Relaxed structures from a DFT study of interstitial O near the interface of Si4O5N2 on Si(001)

They can include metastable forms and reference structures, such as a clean host or a free molecule. Learned potentials proposed many of the starting structures, and made any amorphous part.

A periodic cell (H6N22O55Si154, charge -2), relaxed in r2SCAN:
237
Lattice="11.5491 0 0 0 11.5491 0 -0.5436 -0.5228 28.8671" pbc="T T T"
O 10.892 7.286 0.16
O 0.371 11.324 0.281
O 3.271 11.283 0.296
Si 10.277 11.404 0.499
Si 9.28 3.829 0.569
O 5.105 6.007 0.571
Si 4.537 7.52 0.638
Si 4.911 11.232 0.624
Si 2.177 3.545 0.653
Si 5.176 3.27 0.823
Si 9.449 7.436 1.011
Si 2.242 7.573 1.016
Si 1.82 11.325 1.109
Si 9.536 1.772 1.805
O 5.537 8.059 1.804
Si 5.44 5.227 2.025
Si 1.766 5.507 2.02
Si 9.526 9.567 1.966
Si 5.439 1.439 2.12
Si 1.812 1.802 2.214
Si 9.352 5.5 2.228
Si 5.505 9.642 2.283
Si 1.789 9.407 2.381
Si 7.535 1.676 3.23
Si 11.336 1.83 3.405
Si 11.378 5.535 3.43
Si 7.352 5.587 3.397
Si 7.583 9.627 3.391
Si 3.622 5.543 3.505
Si 11.314 9.435 3.522
Si 3.657 1.722 3.63
Si 3.662 9.544 3.741
Si 7.408 3.599 4.67
Si 7.466 7.582 4.703
Si 11.329 7.475 4.819
Si 11.346 11.426 4.794
Si 7.564 11.46 4.818
Si 3.625 3.682 4.933
Si 11.341 3.672 4.854
Si 3.665 7.491 4.886
Si 3.628 11.439 5.041
Si 9.32 3.587 6.058
Si 9.374 7.471 6.13
Si 5.588 3.648 6.202
Si 1.704 7.524 6.209
Si 5.611 7.536 6.192
Si 5.639 11.409 6.223
Si 9.456 11.386 6.198
Si 1.665 -0.114 6.251
Si 1.675 3.707 6.293
Si 9.296 5.481 7.405
Si 5.584 5.596 7.548
Si 9.441 9.416 7.511
Si 1.719 9.481 7.529
Si 1.692 1.776 7.624
Si 5.606 1.752 7.596
Si 9.426 1.754 7.552
Si 5.612 9.468 7.559
Si 1.627 5.667 7.67
Si 3.66 1.748 8.928
Si 7.523 1.738 8.945
Si 11.11 5.437 8.899
Si 3.646 5.641 8.931
Si 7.484 5.603 8.913
Si 3.652 9.496 8.889
Si 7.539 9.469 8.914
Si 11.374 9.526 8.865
Si 11.325 1.74 8.953
O 10.437 6.561 9.859
Si -0.174 -0.184 10.328
Si 3.664 -0.163 10.307
Si 7.546 -0.176 10.331
Si -0.179 3.603 10.306
Si 3.685 3.678 10.267
Si 7.537 3.668 10.272
Si 3.728 7.599 10.28
Si 7.596 7.557 10.27
Si 0.019 8.744 11.021
Si 9.741 7.357 11.225
Si 9.447 3.595 11.646
Si 1.773 3.652 11.637
Si 5.613 3.688 11.63
Si 5.663 7.675 11.623
Si 1.763 -0.181 11.696
Si 5.584 -0.17 11.671
Si 1.887 7.587 11.738
Si 9.464 11.301 11.718
Si 9.547 5.627 12.783
Si 5.58 5.705 12.852
Si 9.451 1.697 13.048
Si 5.585 1.757 13.022
Si 1.789 5.581 12.969
Si 9.403 9.313 13.003
Si 1.777 1.751 13.064
Si 1.87 9.49 13.139
Si 5.659 9.536 13.15
Si 7.588 5.823 14.009
Si -0.188 5.447 14.245
Si 3.731 5.677 14.314
Si -0.177 9.416 14.335
Si -0.167 1.695 14.437
Si 7.505 1.735 14.392
Si 3.701 1.821 14.45
Si 7.614 9.679 14.533
Si 3.765 9.495 14.587
Si 7.382 3.891 15.259
Si -0.097 7.387 15.514
Si 7.552 7.588 15.58
Si -0.17 -0.267 15.796
Si -0.234 3.613 15.824
Si 3.657 3.815 15.758
Si 3.777 -0.07 15.857
Si 3.768 7.487 15.882
Si 7.627 0.011 16.084
Si 9.1 3.87 16.746
Si 5.671 4.461 16.788
Si 9.511 7.101 16.755
Si 5.814 6.805 16.931
Si 1.708 6.887 16.916
Si 1.757 0.186 17.019
H 1.727 1.684 17.06
Si 1.734 4.38 17.058
Si 5.609 -0.005 17.336
N 9.309 5.444 17.408
Si 9.695 -0.028 17.462
O 8.338 2.789 17.808
O 1.391 7.839 18.239
O 5.393 10.146 18.25
O 6.079 3.981 18.352
N 9.784 7.651 18.413
O 10.266 1.126 18.533
N 5.671 1.375 18.471
O 6.295 6.991 18.505
O 9.482 10.262 18.482
Si 6.93 2.626 18.621
O 1.999 3.732 18.565
Si 9.713 6.024 18.935
Si 1.857 -0.038 19.35
Si 9.394 8.951 19.415
O 11.139 5.457 19.466
N 3.57 -0.083 19.644
O 3.426 8.688 19.582
Si 4.44 9.962 19.57
Si 1.817 8.386 19.686
Si 4.552 1.343 19.81
Si 7.147 7.074 19.874
Si 10.882 1.334 20.03
N 1.059 1.503 19.964
Si 1.932 3.055 20.035
N 7.808 8.676 20.022
O 7.424 2.339 20.134
N 8.495 5.936 20.119
N 1.194 10.002 20.056
N 3.491 2.545 20.596
O 1.361 7.119 20.695
O 7.563 -0.293 20.828
Si 0.452 5.716 20.818
O 10.374 9.037 20.768
O 5.415 9.715 20.842
O 10.617 0.012 20.921
O 10.159 2.512 20.894
H 6.16 6.843 20.932
O 1.331 4.311 20.988
Si 7.022 9.75 21.076
Si 7.055 1.198 21.246
Si -0.098 10.204 21.173
N 5.377 1.178 21.373
Si 9.016 5.651 21.719
N 10.748 5.876 22.031
H 2.906 0.531 22.102
Si 3.881 1.624 22.086
O 8.631 4.162 22.224
Si 9.262 2.678 22.256
O 8.01 1.657 22.471
O 8.098 6.687 22.566
O 7.322 9.27 22.613
O 0.536 10.373 22.673
Si 7.226 7.813 23.315
O 5.636 7.425 23.363
O 10.186 2.453 23.558
O 3.938 2.058 23.663
H 1.257 4.743 23.726
Si 10.948 6.16 23.718
O 10.784 7.745 24.072
Si 0.997 10.89 24.161
H 7.067 4.378 24.329
N 0.849 5.461 24.31
O 3.215 8.078 24.327
O 2.504 -0.066 24.372
O 9.641 5.531 24.466
O 0.044 0.553 24.637
Si 4.698 7.505 24.681
Si 3.569 1.041 24.919
Si 10.474 1.671 24.937
N 7.823 7.744 24.922
N 0.865 9.481 25.122
N 7.099 4.946 25.164
Si 8.373 6.082 25.318
Si 10.891 8.755 25.343
O 4.899 0.265 25.422
O 4.592 6.018 25.361
O 9.775 9.916 25.427
Si 2.184 8.497 25.533
O 9.19 0.92 25.584
N 5.363 8.612 25.816
O 10.975 2.787 25.979
Si 1.335 5.546 25.966
Si 7.044 8.825 26.035
N 7.255 10.547 26.019
O 3.011 1.947 26.137
Si 5.721 5.135 26.163
O 1.798 7.075 26.213
Si 8.882 11.017 26.237
O 2.465 4.468 26.388
O 2.949 9.385 26.632
Si 5.913 -0.091 26.658
O 10.865 7.913 26.718
N 5.082 3.664 26.785
N 8.854 6.153 26.943
Si 3.386 3.284 27.017
N -0.011 5.255 27.005
Si 4.435 9.092 27.168
O 6.472 1.289 27.298
Si -0.412 3.615 27.352
O 6.279 6.028 27.409
Si 10.442 6.509 27.427
O 7.435 8.374 27.551
O 9.206 11.012 27.826
Si 6.061 2.745 27.929
N 5.081 10.524 27.879
Si 7.61 6.788 27.953
O 0.713 2.826 28.185
O 4.333 7.864 28.193
O 9.876 3.598 28.326
O 7.423 3.437 28.456
H 1.183 7.298 28.526
N 3.172 2.978 28.723

A periodic cell (H6N22O55Si154), relaxed in r2SCAN:
237
Lattice="11.5491 0 0 0 11.5491 0 -0.5436 -0.5228 28.8671" pbc="T T T"
O 10.914 7.273 0.159
O 0.395 11.302 0.271
O 3.308 11.279 0.302
Si 10.302 11.387 0.482
Si 2.199 3.532 0.642
Si 9.301 3.82 0.562
O 5.16 5.997 0.58
Si 4.575 7.505 0.639
Si 4.949 11.224 0.613
Si 5.201 3.26 0.816
Si 9.468 7.421 0.997
Si 2.275 7.548 0.995
Si 1.846 11.306 1.089
Si 9.566 1.758 1.794
O 5.554 8.042 1.827
Si 9.55 9.552 1.95
Si 5.474 5.21 2.028
Si 1.793 5.494 2.014
Si 5.484 1.428 2.118
Si 1.836 1.78 2.192
Si 9.378 5.489 2.223
Si 5.534 9.633 2.276
Si 1.816 9.383 2.354
Si 7.585 1.678 3.241
Si 11.366 1.814 3.383
Si 11.404 5.526 3.421
Si 7.39 5.571 3.409
Si 7.616 9.619 3.378
Si 3.649 5.528 3.496
Si 11.342 9.418 3.495
Si 3.682 1.676 3.599
Si 3.681 9.528 3.72
Si 7.497 3.602 4.707
Si 7.498 7.578 4.693
Si 11.399 3.652 4.829
Si 11.356 7.47 4.805
Si 7.583 11.447 4.808
Si 11.37 11.41 4.762
Si 3.676 3.633 4.879
Si 3.696 7.483 4.866
Si 3.633 11.408 5.031
Si 9.435 3.621 6.111
Si 9.403 7.492 6.126
Si 5.622 3.589 6.158
Si 1.746 3.667 6.238
Si 1.734 7.516 6.184
Si 5.642 7.516 6.172
Si 1.666 11.415 6.243
Si 5.648 11.374 6.2
Si 9.486 11.392 6.172
Si 5.611 5.54 7.468
Si 9.454 5.546 7.466
Si 9.45 9.439 7.509
Si 1.708 9.461 7.531
Si 5.619 1.709 7.577
Si 9.464 1.734 7.554
Si 1.725 1.762 7.606
Si 1.745 5.623 7.59
Si 5.611 9.441 7.55
Si 7.529 5.264 8.752
Si 7.538 1.612 8.914
Si 3.68 1.741 8.916
Si 3.715 5.628 8.917
Si 11.339 5.626 8.929
Si 3.646 9.493 8.872
Si 7.537 9.49 8.899
Si 11.36 9.482 8.905
Si 11.366 1.768 8.954
O 7.505 6.355 9.952
Si 7.523 3.485 10.23
Si -0.173 -0.162 10.317
Si 3.66 -0.169 10.289
Si -0.174 3.69 10.288
Si 3.688 3.672 10.254
Si -0.186 7.598 10.284
Si 3.675 7.609 10.267
Si 7.523 11.334 10.348
Si 7.531 7.865 10.539
Si 1.773 3.669 11.631
Si 5.613 3.712 11.6
Si 9.426 3.672 11.59
Si 1.765 -0.16 11.694
Si 5.557 -0.129 11.682
Si 9.465 -0.126 11.7
Si 1.749 7.569 11.654
Si 9.524 7.737 11.743
Si 5.522 7.801 11.727
Si 5.554 5.742 12.826
Si 9.465 5.658 12.821
Si 5.564 1.806 13.018
Si 1.758 5.599 12.961
Si 1.748 1.773 13.062
Si 9.444 1.806 13.055
Si 1.806 9.479 13.092
Si 5.572 9.623 13.213
Si 9.496 9.589 13.174
Si 7.516 5.807 14.044
Si -0.224 5.461 14.235
Si 3.707 5.695 14.298
Si -0.183 1.738 14.444
Si 3.674 1.843 14.443
Si 7.481 1.756 14.386
Si -0.112 9.471 14.465
Si 3.676 9.512 14.593
Si 7.558 9.673 14.558
Si 7.328 3.89 15.289
Si -0.123 7.381 15.532
Si 7.529 7.579 15.599
Si -0.168 -0.184 15.848
Si -0.264 3.644 15.836
Si 3.612 3.839 15.752
Si 3.716 -0.046 15.857
Si 3.731 7.492 15.881
Si 7.621 0.029 16.083
Si 9.067 3.884 16.752
Si 5.625 4.471 16.808
Si 9.487 7.109 16.779
Si 1.682 6.894 16.938
Si 5.779 6.824 16.955
Si 1.745 0.254 17.066
H 1.722 1.749 17.093
Si 1.702 4.395 17.076
Si 5.578 -0.008 17.33
N 9.289 5.453 17.413
Si 9.68 -0.007 17.498
O 8.304 2.788 17.79
O 1.369 7.869 18.233
O 5.364 10.14 18.225
N 5.649 1.375 18.449
O 6.045 3.982 18.357
N 9.773 7.657 18.419
O 6.281 6.997 18.513
O 9.469 10.26 18.475
O 10.241 1.146 18.556
Si 6.904 2.627 18.622
O 1.983 3.735 18.564
Si 9.704 6.028 18.949
Si 1.846 -0.026 19.387
Si 9.383 8.957 19.429
O 11.137 5.463 19.457
N 3.562 -0.082 19.637
O 3.413 8.69 19.569
Si 4.428 9.961 19.567
Si 1.804 8.398 19.692
Si 4.541 1.344 19.811
Si 7.137 7.075 19.891
N 1.046 1.513 19.981
Si 1.925 3.063 20.045
N 7.797 8.679 20.023
Si 10.869 1.346 20.058
O 7.408 2.336 20.124
N 8.485 5.935 20.123
N 1.182 10.013 20.062
N 3.486 2.548 20.588
O 1.352 7.125 20.683
O 7.557 -0.288 20.82
Si 0.445 5.722 20.819
O 10.367 9.043 20.77
O 5.41 9.718 20.828
O 10.603 0.015 20.93
O 10.145 2.527 20.907
H 6.144 6.842 20.94
O 1.328 4.32 20.985
Si 7.015 9.757 21.082
Si 7.049 1.199 21.248
Si -0.107 10.21 21.189
N 5.369 1.177 21.362
Si 9.013 5.656 21.729
N 10.746 5.878 22.027
H 2.896 0.544 22.099
Si 3.879 1.63 22.09
O 8.616 4.171 22.232
Si 9.25 2.689 22.273
O 7.998 1.665 22.47
O 8.102 6.708 22.555
O 7.316 9.281 22.616
O 0.537 10.374 22.678
Si 7.23 7.822 23.321
O 5.644 7.426 23.362
O 10.18 2.458 23.565
O 3.949 2.057 23.663
H 1.245 4.709 23.73
Si 10.961 6.158 23.717
O 10.807 7.741 24.073
Si 1.007 10.892 24.168
H 7.075 4.38 24.321
N 0.861 5.45 24.302
O 3.227 8.085 24.328
O 2.516 -0.068 24.369
O 9.647 5.531 24.455
O 0.056 0.559 24.632
Si 4.707 7.503 24.68
Si 3.582 1.036 24.92
Si 10.483 1.67 24.939
N 7.837 7.743 24.922
N 0.88 9.485 25.129
N 7.11 4.944 25.159
Si 8.384 6.079 25.313
Si 10.908 8.753 25.344
O 4.914 0.262 25.419
O 4.6 6.016 25.361
O 9.79 9.914 25.42
Si 2.197 8.497 25.535
O 9.201 0.919 25.588
N 5.378 8.605 25.818
O 10.99 2.785 25.979
Si 1.35 5.541 25.956
Si 7.058 8.821 26.036
N 7.271 10.542 26.015
O 3.027 1.94 26.141
Si 5.733 5.134 26.156
O 1.806 7.071 26.204
Si 8.897 11.011 26.228
O 2.48 4.464 26.39
Si 5.932 -0.094 26.649
O 2.961 9.369 26.649
O 10.877 7.914 26.722
N 5.099 3.661 26.785
N 8.87 6.146 26.939
Si 3.404 3.28 27.011
N 0.006 5.251 27.001
Si 4.454 9.085 27.168
O 6.492 1.285 27.296
Si -0.393 3.614 27.347
O 6.292 6.023 27.407
Si 10.459 6.505 27.42
O 7.451 8.37 27.554
O 9.221 11.003 27.821
Si 6.083 2.741 27.918
Si 7.624 6.782 27.943
N 5.105 10.52 27.875
O 0.731 2.822 28.183
O 4.372 7.869 28.213
O 9.902 3.595 28.332
O 7.441 3.431 28.462
H 1.214 7.268 28.507
N 3.195 2.973 28.725

A periodic cell (H6N22O55Si154), relaxed in r2SCAN:
237
Lattice="11.5491 0 0 0 11.5491 0 -0.5436 -0.5228 28.8671" pbc="T T T"
O 10.908 7.274 0.159
O 0.392 11.319 0.287
O 3.3 11.286 0.306
Si 10.298 11.391 0.487
Si 2.196 3.537 0.649
Si 9.294 3.823 0.562
O 5.146 5.995 0.579
Si 4.569 7.507 0.636
Si 4.942 11.223 0.609
Si 5.195 3.263 0.817
Si 9.462 7.424 0.998
Si 2.27 7.559 1.004
Si 1.844 11.319 1.104
Si 9.557 1.76 1.793
O 5.558 8.042 1.816
Si 5.468 5.215 2.029
Si 1.79 5.499 2.017
Si 9.547 9.555 1.952
Si 5.483 1.422 2.103
Si 1.84 1.794 2.215
Si 9.37 5.492 2.223
Si 5.533 9.631 2.268
Si 1.817 9.393 2.367
Si 7.57 1.674 3.232
Si 11.352 1.817 3.389
Si 11.398 5.526 3.418
Si 7.383 5.576 3.412
Si 7.609 9.618 3.377
Si 3.646 5.534 3.5
Si 11.336 9.422 3.501
Si 3.705 1.683 3.605
Si 3.692 9.531 3.723
Si 7.464 3.594 4.693
Si 7.494 7.583 4.702
Si 11.372 3.657 4.832
Si 11.352 7.467 4.801
Si 7.574 11.448 4.803
Si 11.361 11.411 4.772
Si 3.712 3.641 4.885
Si 3.696 7.488 4.872
Si 3.646 11.412 5.034
Si 9.379 3.605 6.092
Si 9.408 7.486 6.128
Si 1.758 3.609 6.185
Si 5.64 3.658 6.216
Si 1.728 7.499 6.179
Si 5.638 7.54 6.186
Si 1.673 11.387 6.235
Si 5.655 11.408 6.214
Si 9.467 11.386 6.175
Si 9.375 5.519 7.441
Si 1.777 5.552 7.508
Si 1.71 9.44 7.54
Si 9.438 9.435 7.514
Si 1.729 1.73 7.596
Si 9.442 1.733 7.552
Si 5.623 1.751 7.589
Si 5.651 5.622 7.566
Si 5.616 9.47 7.552
Si 11.34 5.277 8.718
Si 3.677 1.745 8.918
Si 7.534 1.75 8.94
Si 11.361 1.657 8.929
Si 3.685 5.628 8.918
Si 7.558 5.625 8.949
Si 3.649 9.495 8.875
Si 7.534 9.488 8.915
Si 11.355 9.512 8.902
O 11.206 6.423 9.854
Si 3.659 -0.166 10.29
Si 7.522 -0.158 10.327
Si -0.17 3.525 10.251
Si 3.685 3.675 10.257
Si 7.525 3.679 10.27
Si 3.648 7.607 10.264
Si 7.551 7.596 10.294
Si -0.177 11.359 10.341
Si -0.191 7.886 10.533
Si 1.761 3.683 11.613
Si 5.6 3.696 11.627
Si 9.452 3.682 11.592
Si 5.585 7.668 11.608
Si 1.771 -0.139 11.706
Si 5.563 -0.148 11.672
Si 9.446 -0.115 11.704
Si 1.797 7.675 11.754
Si 9.395 7.757 11.764
Si 5.539 5.707 12.849
Si 9.498 5.667 12.822
Si 5.564 1.776 13.023
Si 1.74 5.625 12.95
Si 1.748 1.799 13.065
Si 9.443 1.816 13.059
Si 5.612 9.541 13.125
Si 1.836 9.547 13.165
Si 9.4 9.605 13.186
Si 7.527 5.794 14.034
Si -0.217 5.471 14.253
Si 3.686 5.693 14.303
Si -0.184 1.743 14.447
Si 3.676 1.841 14.446
Si 7.481 1.754 14.391
Si -0.154 9.468 14.439
Si 3.736 9.506 14.581
Si 7.514 9.682 14.585
Si 7.328 3.887 15.294
Si -0.126 7.395 15.537
Si 7.526 7.57 15.592
Si -0.184 -0.19 15.838
Si -0.265 3.645 15.842
Si 3.611 3.836 15.755
Si 3.745 -0.054 15.85
Si 3.733 7.493 15.881
Si 7.607 0.037 16.096
Si 9.065 3.884 16.759
Si 5.623 4.469 16.81
Si 9.483 7.112 16.78
Si 1.683 6.904 16.938
Si 1.751 0.215 17.048
Si 5.78 6.818 16.952
H 1.74 1.713 17.067
Si 1.702 4.396 17.077
Si 5.578 0.005 17.345
N 9.286 5.455 17.414
Si 9.674 -0.007 17.498
O 8.301 2.793 17.801
O 1.367 7.87 18.238
O 5.366 10.149 18.234
O 6.043 3.989 18.363
N 9.766 7.66 18.421
N 5.644 1.385 18.463
O 6.281 7.001 18.51
O 9.465 10.262 18.477
O 10.235 1.147 18.555
Si 6.901 2.635 18.633
O 1.983 3.733 18.563
Si 9.7 6.03 18.95
Si 1.843 -0.029 19.379
Si 9.378 8.959 19.431
O 11.134 5.467 19.457
N 3.558 -0.078 19.639
O 3.411 8.693 19.572
Si 4.425 9.965 19.571
Si 1.803 8.398 19.697
Si 4.535 1.349 19.82
Si 7.133 7.077 19.891
N 1.043 1.511 19.97
Si 1.92 3.062 20.044
N 7.792 8.682 20.026
Si 10.866 1.345 20.056
O 7.403 2.343 20.135
N 8.481 5.936 20.123
N 1.18 10.013 20.064
N 3.479 2.551 20.596
O 1.351 7.125 20.687
O 7.55 -0.285 20.824
Si 0.441 5.723 20.82
O 10.364 9.044 20.771
O 5.405 9.721 20.834
O 10.601 0.015 20.928
O 10.144 2.525 20.909
H 6.138 6.842 20.937
O 1.321 4.318 20.983
Si 7.01 9.759 21.086
Si -0.11 10.211 21.19
Si 7.043 1.202 21.256
N 5.363 1.181 21.371
Si 9.009 5.655 21.73
N 10.742 5.877 22.028
H 2.89 0.545 22.103
Si 3.872 1.632 22.096
O 8.614 4.17 22.233
Si 9.248 2.688 22.276
O 7.996 1.664 22.477
O 8.098 6.707 22.556
O 7.312 9.281 22.619
O 0.533 10.375 22.679
Si 7.225 7.821 23.321
O 5.639 7.424 23.361
O 10.178 2.459 23.568
O 3.939 2.06 23.669
H 1.238 4.707 23.735
Si 10.956 6.157 23.718
O 10.8 7.741 24.073
Si 1.003 10.891 24.17
H 7.071 4.377 24.324
N 0.856 5.452 24.304
O 3.221 8.082 24.328
O 2.512 -0.07 24.372
O 9.642 5.53 24.456
O 0.051 0.558 24.634
Si 4.702 7.502 24.679
Si 3.576 1.036 24.924
Si 10.48 1.67 24.943
N 7.832 7.743 24.923
N 0.874 9.483 25.128
N 7.105 4.943 25.16
Si 8.379 6.078 25.314
Si 10.902 8.752 25.343
O 4.91 0.264 25.419
O 4.595 6.015 25.361
O 9.785 9.913 25.419
Si 2.192 8.495 25.535
O 9.198 0.92 25.592
N 5.373 8.606 25.814
O 10.99 2.783 25.983
Si 1.345 5.541 25.959
Si 7.053 8.821 26.036
N 7.267 10.543 26.017
O 3.02 1.937 26.147
Si 5.727 5.133 26.156
O 1.802 7.07 26.207
Si 8.894 11.011 26.23
O 2.474 4.462 26.391
Si 5.927 -0.094 26.649
O 2.956 9.371 26.645
O 10.872 7.912 26.722
N 5.093 3.66 26.785
N 8.864 6.146 26.94
Si 3.398 3.279 27.013
N 0.002 5.251 27.005
Si 4.448 9.084 27.163
O 6.486 1.284 27.298
Si -0.397 3.613 27.351
O 6.286 6.022 27.408
Si 10.453 6.504 27.421
O 7.444 8.37 27.555
O 9.224 10.999 27.822
Si 6.076 2.741 27.918
Si 7.618 6.781 27.944
N 5.098 10.518 27.871
O 0.723 2.822 28.194
O 4.362 7.866 28.205
O 9.893 3.597 28.332
O 7.434 3.432 28.462
H 1.205 7.28 28.517
N 3.189 2.974 28.727

A periodic cell (H6N22O55Si154), relaxed in HSE06:
237
Lattice="11.5491 0 0 0 11.5491 0 -0.5436 -0.5228 28.8671" pbc="T T T"
O 10.91 7.262 0.154
O 0.387 11.32 0.312
O 3.295 11.279 0.323
Si 10.296 11.39 0.508
Si 9.296 3.809 0.564
O 5.146 6.001 0.598
Si 4.936 11.218 0.615
Si 2.196 3.542 0.658
Si 4.569 7.51 0.659
Si 5.181 3.27 0.821
Si 9.469 7.42 0.992
Si 2.272 7.554 1.03
Si 1.842 11.318 1.119
Si 9.562 1.758 1.811
O 5.556 8.044 1.837
Si 5.465 5.216 2.042
Si 1.798 5.495 2.039
Si 9.553 9.547 1.962
Si 5.478 1.424 2.103
Si 1.846 1.797 2.223
Si 9.376 5.488 2.221
Si 5.532 9.633 2.281
Si 1.816 9.394 2.383
Si 7.568 1.672 3.234
Si 11.358 1.817 3.399
Si 11.399 5.524 3.426
Si 7.389 5.571 3.415
Si 7.612 9.615 3.383
Si 3.65 5.535 3.516
Si 11.336 9.42 3.514
Si 3.71 1.682 3.613
Si 3.693 9.533 3.734
Si 7.465 3.59 4.696
Si 7.498 7.58 4.705
Si 11.374 3.656 4.841
Si 11.354 7.464 4.808
Si 7.577 11.448 4.805
Si 11.363 11.412 4.779
Si 3.718 3.639 4.894
Si 3.699 7.489 4.881
Si 3.648 11.414 5.043
Si 9.379 3.602 6.094
Si 9.409 7.484 6.132
Si 1.762 3.608 6.189
Si 5.645 3.656 6.221
Si 1.73 7.498 6.185
Si 5.643 7.539 6.19
Si 1.674 11.388 6.24
Si 5.66 11.407 6.217
Si 9.47 11.388 6.178
Si 9.375 5.516 7.441
Si 1.782 5.55 7.51
Si 1.713 9.441 7.542
Si 9.44 9.436 7.514
Si 1.731 1.729 7.6
Si 5.628 1.748 7.592
Si 9.444 1.733 7.555
Si 5.655 5.62 7.567
Si 5.621 9.47 7.553
Si 11.342 5.278 8.716
Si 3.681 1.744 8.918
Si 7.538 1.748 8.942
Si 11.363 1.66 8.931
Si 3.689 5.628 8.918
Si 7.56 5.624 8.949
Si 3.653 9.495 8.873
Si 7.539 9.488 8.915
Si 11.358 9.519 8.902
O 11.206 6.434 9.838
Si -0.166 3.53 10.25
Si -0.174 -0.186 10.341
Si 3.662 -0.167 10.289
Si 7.526 -0.159 10.327
Si 3.689 3.673 10.255
Si 7.528 3.678 10.268
Si 3.652 7.608 10.262
Si 7.554 7.595 10.292
Si -0.188 7.889 10.527
Si 1.766 3.683 11.61
Si 5.604 3.693 11.621
Si 9.456 3.681 11.588
Si 5.588 7.67 11.603
Si 1.774 -0.14 11.703
Si 5.567 -0.15 11.668
Si 9.449 -0.116 11.702
Si 1.799 7.674 11.749
Si 9.4 7.757 11.759
Si 5.542 5.705 12.837
Si 9.504 5.668 12.815
Si 1.745 5.625 12.944
Si 5.568 1.775 13.017
Si 1.752 1.8 13.059
Si 9.447 1.816 13.054
Si 5.615 9.54 13.12
Si 1.838 9.546 13.16
Si 9.403 9.604 13.181
Si 7.529 5.794 14.018
Si -0.212 5.474 14.246
Si 3.693 5.69 14.292
Si -0.18 1.746 14.439
Si 3.68 1.841 14.437
Si 7.485 1.753 14.383
Si -0.152 9.468 14.434
Si 3.739 9.502 14.573
Si 7.516 9.682 14.579
Si 7.333 3.89 15.28
Si -0.122 7.394 15.533
Si 7.531 7.564 15.576
Si 3.615 3.837 15.741
Si -0.183 -0.185 15.827
Si 3.744 -0.054 15.838
Si -0.263 3.65 15.831
Si 3.744 7.485 15.866
Si 7.605 0.04 16.088
Si 9.065 3.887 16.749
Si 5.628 4.47 16.792
Si 9.483 7.103 16.768
Si 5.79 6.815 16.941
Si 1.695 6.897 16.922
Si 1.751 0.231 17.032
H 1.74 1.73 17.03
Si 1.708 4.396 17.062
Si 5.571 0.012 17.337
N 9.292 5.454 17.412
Si 9.675 -0.002 17.488
O 8.294 2.789 17.776
O 1.397 7.858 18.227
O 5.361 10.16 18.225
O 6.041 3.984 18.34
N 5.637 1.391 18.447
N 9.753 7.663 18.404
O 1.982 3.736 18.549
O 6.297 7.004 18.495
O 9.463 10.261 18.454
O 10.234 1.143 18.552
Si 6.898 2.632 18.613
Si 9.697 6.04 18.945
Si 1.845 -0.02 19.363
Si 9.379 8.965 19.415
O 11.13 5.485 19.458
N 3.557 -0.068 19.625
O 3.42 8.702 19.57
Si 4.426 9.977 19.564
Si 1.815 8.4 19.683
Si 4.532 1.358 19.806
Si 7.14 7.09 19.88
Si 10.87 1.341 20.049
N 1.044 1.517 19.953
Si 1.918 3.069 20.029
N 7.797 8.694 20.019
N 1.19 10.016 20.042
O 7.404 2.336 20.111
N 8.485 5.952 20.123
N 3.474 2.553 20.584
O 1.356 7.133 20.677
O 10.376 9.049 20.743
O 7.549 -0.281 20.839
Si 0.443 5.736 20.814
O 5.408 9.734 20.822
O 10.62 0.01 20.918
O 10.148 2.506 20.917
H 6.139 6.859 20.924
O 1.32 4.329 20.965
Si 7.009 9.763 21.083
Si 7.038 1.21 21.242
Si -0.095 10.206 21.172
N 5.36 1.194 21.351
Si 9.014 5.665 21.727
N 10.747 5.895 22.025
H 2.894 0.541 22.089
Si 3.87 1.633 22.082
O 8.636 4.174 22.217
Si 9.248 2.686 22.275
O 7.979 1.684 22.464
O 8.087 6.702 22.554
O 7.301 9.271 22.611
O 0.547 10.362 22.663
Si 7.214 7.816 23.317
O 5.63 7.423 23.363
O 10.154 2.445 23.581
O 3.945 2.05 23.656
H 1.245 4.728 23.719
Si 10.952 6.164 23.718
O 10.795 7.742 24.086
Si 1.003 10.882 24.155
H 7.073 4.372 24.333
N 0.845 5.449 24.303
O 3.223 8.07 24.336
O 2.502 -0.059 24.361
O 9.633 5.538 24.443
O 0.036 0.537 24.611
Si 4.703 7.496 24.686
Si 3.577 1.034 24.914
Si 10.476 1.652 24.946
N 7.818 7.742 24.919
N 0.878 9.477 25.121
N 7.108 4.943 25.164
Si 8.375 6.085 25.307
O 4.901 0.25 25.417
O 4.607 6.012 25.368
Si 10.907 8.748 25.356
Si 2.19 8.482 25.537
O 9.783 9.897 25.456
O 9.205 0.902 25.611
N 5.368 8.601 25.824
O 11.004 2.754 25.989
Si 1.338 5.53 25.955
Si 7.046 8.818 26.039
N 7.262 10.539 26.032
O 3.035 1.943 26.136
Si 5.736 5.132 26.164
O 1.798 7.058 26.204
Si 8.891 11 26.256
O 2.469 4.456 26.384
Si 5.913 -0.101 26.652
O 10.892 7.902 26.728
O 2.95 9.35 26.653
N 5.094 3.664 26.794
N 8.87 6.156 26.929
Si 3.4 3.281 27.01
N -0.006 5.236 26.997
Si 4.442 9.075 27.174
O 6.457 1.279 27.301
Si -0.404 3.599 27.35
O 6.299 6.013 27.417
Si 10.458 6.496 27.418
O 7.442 8.365 27.552
O 9.215 10.994 27.847
Si 6.064 2.735 27.927
Si 7.629 6.782 27.938
N 5.086 10.513 27.877
O 0.706 2.83 28.22
O 4.359 7.87 28.23
O 9.873 3.578 28.31
O 7.422 3.402 28.49
H 1.211 7.257 28.539
N 3.182 2.981 28.723
